Relaxed surfaces of Y3SiN4H (I4/mcm)

Miller indices refer to the conventional cell with roughly a = 6.3 Å, c = 10.8 Å. A slab's termination, or an adsorbate's site, needn't be the most stable one. Unless it was free, the lattice is the bulk crystal's, which may come from another functional.

A (101) slab (8 H, 32 N, 8 Si and 24 Y atoms), relaxed in r2SCAN:
72
Lattice="7.0024 0 0 -1.3376 11.2508 0 0 0 26.2346" pbc="T T F"
H 2.905 5.37 7.91
N 2.461 0.565 7.987
N 5.525 6.154 8.063
Y 0.712 1.863 8.449
Y 3.59 7.378 8.413
N 5.188 1.94 8.72
N 1.11 7.685 8.812
Si 3.471 1.571 8.968
Si -0.602 7.276 9.008
Y 4.649 4.368 9.106
N 5.378 8.798 9.144
Y 0.604 10.013 9.245
N 2.459 3.065 9.269
Y 1.412 5.128 9.44
Y 4.234 10.726 9.538
H -0.161 3.63 10.132
N 0.525 0.62 10.287
H 2.783 9.229 10.311
N 3.444 6.334 10.377
N 3.603 0.72 10.513
N -0.523 6.497 10.608
Y 5.586 1.898 11.251
Y 1.47 7.504 11.274
N 4.343 3.781 11.503
N 0.179 9.405 11.545
Y 2.176 2.438 11.721
Y 5.003 8.036 11.72
Si 3.487 5.278 11.783
Si -0.698 10.9 11.778
N 1.767 5.041 11.922
N 4.59 10.689 11.961
Y -0.47 4.956 12.199
Y 2.361 10.566 12.228
N 1.544 0.302 13.104
H 4.135 1.455 13.055
N -0.211 2.601 13.07
N 2.626 8.175 13.131
N 4.381 5.876 13.164
H 0.035 7.023 13.18
Y 4.64 3.522 14.036
Y 0.472 9.162 14.007
N 2.403 3.437 14.313
N 5.244 9.04 14.274
Y 6.169 0.441 14.515
Si 0.683 3.199 14.451
Y 1.994 6.04 14.513
Si 3.531 8.829 14.456
N -0.173 4.697 14.732
N 2.654 10.323 14.69
Y 2.7 0.974 14.961
Y 5.587 6.579 14.983
N 4.693 1.98 15.627
N 0.567 7.758 15.722
N 0.726 2.144 15.857
N 3.645 7.858 15.947
H 0.049 10.499 15.923
H 4.331 4.847 16.103
Y 5.601 9.003 16.696
Y 2.758 3.35 16.795
N 1.711 5.412 16.965
Y 2.228 9.715 16.989
Y -0.479 4.109 17.128
N 4.456 10.931 17.091
Si 4.772 1.202 17.226
Si 0.699 6.907 17.267
N 3.06 0.793 17.422
N 5.985 6.537 17.514
Y 0.58 1.1 17.821
Y 3.458 6.614 17.786
N 5.647 2.324 18.171
N 1.709 7.913 18.248
H 1.265 3.107 18.324

A (101) slab (4 H, 16 N, 4 Si and 12 Y atoms), relaxed in r2SCAN with the first 13 atoms held:
36
Lattice="6.2982 0 0 -3.1491 6.2544 0 0 0 25.9662" pbc="T T F"
Y -2.1 5.197 11.062
N 5.359 0.236 11.943
N 4.088 2.847 11.994
H 0 4.669 11.968
Y 2.1 4.141 12.875
N 0.939 2.208 13.092
Si 0 0.749 13.329
Y 3.149 0.749 13.329
N -2.21 5.544 13.566
Y -1.049 3.611 13.783
N 5.359 1.262 14.715
H 3.149 3.083 14.689
N 0.939 4.905 14.663
N 1.191 5.245 7.716
N 0.987 2.427 8.01
Si 0.242 3.92 8.058
Y 2.164 0.618 8.312
Y 3.033 3.864 8.273
N -1.021 4.431 9.087
N 3.898 1.83 9.171
H -3.061 6.181 9.308
Y 1.095 5.837 10.109
N 2.168 3.788 10.392
Y -0.01 2.244 10.708
Si 3.11 2.315 10.652
N 2.162 0.857 10.823
N 2.179 0.623 15.644
Y 1.153 2.576 15.863
Y 3.06 5.557 15.899
Si -0.027 5.455 16.006
N -1.129 4.146 16.252
Y 4.322 2.062 16.629
H 0.138 1.109 17.33
N 0.958 6.037 17.302
N 2.457 2.572 17.692
Y 2.165 0.605 18.192

A (112) slab (6 H, 24 N, 6 Si and 18 Y atoms), relaxed in r2SCAN:
54
Lattice="7.0024 0 0 0 8.907 0 0 0 25.6102" pbc="T T F"
H 4.272 0.103 7.766
N 5.929 2.82 7.82
Si 0.498 2.311 8.049
Y 3.88 2.217 8.19
N 1.677 3.475 8.405
N 1.136 0.799 8.47
N 4.76 6.54 9.31
Y 2.718 8.218 9.264
Y 6.255 8.415 9.306
Y 6.265 4.659 9.442
Y 2.733 5.196 9.405
N 0.85 6.651 9.424
N 3.936 0.905 10.288
N 3.98 3.526 10.286
Y 1.841 2.192 10.557
N 6.596 2.307 10.785
Si 4.88 2.211 11.03
H 1.433 4.435 11.144
Si 4.81 6.641 11.083
H 1.453 8.893 11.2
N 3.124 6.681 11.416
Y 0.917 6.674 11.692
N 5.755 7.99 11.71
N 5.708 5.334 11.818
Y 3.423 0.001 12.805
Y 6.924 0.722 12.805
N 1.977 2.188 12.824
N 4.868 2.188 12.786
Y 6.924 3.691 12.805
Y 3.423 4.415 12.805
N 1.137 5.334 13.792
Y 5.928 6.674 13.918
N 1.091 7.99 13.9
N 3.722 6.681 14.194
H 5.393 8.893 14.41
H 5.412 4.435 14.466
Si 2.035 6.641 14.528
Si 1.965 2.211 14.58
N 0.249 2.307 14.826
Y 5.005 2.192 15.053
N 2.909 0.905 15.322
N 2.865 3.526 15.324
Y 0.581 4.659 16.168
Y 4.112 5.196 16.205
N 5.996 6.651 16.186
N 2.086 6.54 16.301
Y 4.127 8.218 16.346
Y 0.59 8.415 16.304
N 5.709 0.799 17.14
N 5.168 3.475 17.205
Y 2.965 2.217 17.42
Si 6.348 2.311 17.561
H 2.573 0.103 17.844
N 0.916 2.82 17.79

A (100) slab (8 H, 32 N, 8 Si and 24 Y atoms), relaxed in r2SCAN:
72
Lattice="6.2982 0 0 0 10.8075 0 0 0 28.9477" pbc="T T F"
Y 5.109 0 7.849
Y 1.189 5.404 7.849
N 4.351 1.695 8.844
N 1.947 3.709 8.844
N 1.947 7.099 8.844
N 4.351 9.113 8.844
H 0.068 0 9.546
H 6.23 5.404 9.546
Si 3.149 2.702 9.704
Si 3.149 8.106 9.704
Y 0 2.702 10.095
Y 0 8.106 10.095
Y 4.056 0 10.732
N 2.283 1.59 10.74
N 4.015 3.813 10.74
Y 2.242 5.404 10.732
N 4.015 6.994 10.74
N 2.283 9.217 10.74
Y 1.083 0 11.79
Y 5.215 5.404 11.79
N 5.4 1.542 11.966
N 0.898 3.862 11.966
N 0.898 6.946 11.966
N 5.4 9.265 11.966
Y 3.149 2.702 12.826
Y 3.149 8.106 12.826
H 3.161 0 12.892
H 3.137 5.404 12.892
Si 0 2.702 12.965
Si 0 8.106 12.965
Y 5.27 0 13.94
N 0.959 1.56 13.852
N 5.34 3.844 13.852
Y 1.028 5.404 13.94
N 5.34 6.964 13.852
N 0.959 9.247 13.852
Y 2.121 0 15.007
Y 4.177 5.404 15.007
N 4.108 1.56 15.096
N 2.19 3.844 15.096
N 2.19 6.964 15.096
N 4.108 9.247 15.096
Si 3.149 2.702 15.982
Si 3.149 8.106 15.982
H 0.012 0 16.056
Y 0 2.702 16.122
H 6.286 5.404 16.056
Y 0 8.106 16.122
N 2.251 1.542 16.982
N 4.047 3.862 16.982
N 4.047 6.946 16.982
N 2.251 9.265 16.982
Y 4.233 0 17.157
Y 2.066 5.404 17.157
Y 0.907 0 18.216
N 5.433 1.59 18.208
N 0.866 3.813 18.208
Y 5.391 5.404 18.216
N 0.866 6.994 18.208
N 5.433 9.217 18.208
Y 3.149 2.702 18.853
Y 3.149 8.106 18.853
Si 0 2.702 19.244
Si 0 8.106 19.244
H 3.217 0 19.402
H 3.081 5.404 19.402
N 1.202 1.695 20.103
N 5.096 3.709 20.103
N 5.096 7.099 20.103
N 1.202 9.113 20.103
Y 1.96 0 21.099
Y 4.338 5.404 21.099

A (111) slab (10 H, 40 N, 10 Si and 30 Y atoms), relaxed in r2SCAN:
90
Lattice="8.907 0 0 -4.4535 11.6891 0 0 0 25.594" pbc="T T F"
H 4.438 4.49 7.942
Si -2.296 8.317 8.045
N 6.403 1.005 8.084
Y 2.249 5.066 8.058
Y 4.457 2.165 8.161
N 6.349 6.697 8.267
N -0.813 9.049 8.313
N 5.28 9.297 8.32
H 0.078 5.231 8.59
Y 3.779 10.938 8.64
Y 0.725 10.656 8.702
N 2.293 3.096 8.815
Y 6.672 4.838 9.252
N 2.283 9.11 9.267
N 3.539 0.556 9.411
N 0.818 0.488 9.628
Si 6.712 1.618 9.717
Si 2.122 1.57 9.752
Y 0.057 7.515 9.85
Y 4.382 7.68 9.796
N 2.355 6.072 9.961
Y -2.235 10.365 9.98
N 5.348 2.715 10.12
N -0.961 2.686 10.292
N 6.682 0.119 10.585
Y 0.673 4.07 10.675
Y 3.7 4.145 10.796
H 0.02 10.031 10.781
H 4.443 9.966 10.839
N -2.223 8.218 10.948
N -0.918 5.609 11.205
N 5.374 5.571 11.21
N 2.201 2.27 11.358
Y 2.252 9.734 11.412
Y 4.435 0.737 11.733
Si 2.267 6.633 11.725
Si -2.245 6.655 11.714
Y -0.033 0.806 11.776
Y 6.677 3.579 12.081
N 0.919 7.693 12.08
N 3.577 7.691 12.162
N -2.168 11.108 12.215
N 2.244 5.073 12.466
H 0 3.299 12.797
H 4.454 3.299 12.797
Y -0.757 9.137 12.785
Y 5.211 9.151 12.809
N 6.663 1.525 13.128
N -2.286 7.18 13.379
N 0.876 10.596 13.432
Y 2.23 3.019 13.513
N 3.535 10.595 13.514
Y 0.033 5.793 13.819
Y 4.473 5.862 13.861
Si -2.209 11.633 13.88
Si 2.187 11.655 13.869
N 6.706 4.329 14.236
Y 2.202 8.554 14.182
N 0.918 0.989 14.389
N 3.533 1.028 14.385
N -2.23 10.07 14.646
Y 5.207 2.454 14.798
H 0.01 8.322 14.755
H 4.434 8.257 14.813
Y -0.673 2.529 14.919
N 2.225 6.48 15.009
N 0.961 3.913 15.302
N 3.559 3.883 15.474
N 6.552 0.527 15.633
Y -2.218 7.923 15.614
Y 4.397 10.773 15.744
Si 6.785 5.028 15.842
Y 0.071 10.607 15.798
Si 2.195 4.981 15.877
N -0.818 6.111 15.966
N 5.368 6.043 16.183
Y 2.235 1.76 16.342
N 2.171 9.178 16.327
N 6.614 3.503 16.779
Y 3.729 7.632 16.892
H -0.078 1.368 17.004
Y 0.674 7.35 16.954
N -0.827 8.991 17.274
N 5.267 9.239 17.281
N -1.896 11.591 17.327
Y 4.45 4.434 17.433
Y 6.658 1.532 17.536
N 2.504 5.593 17.51
Si -2.157 9.971 17.549
H 4.469 2.109 17.652
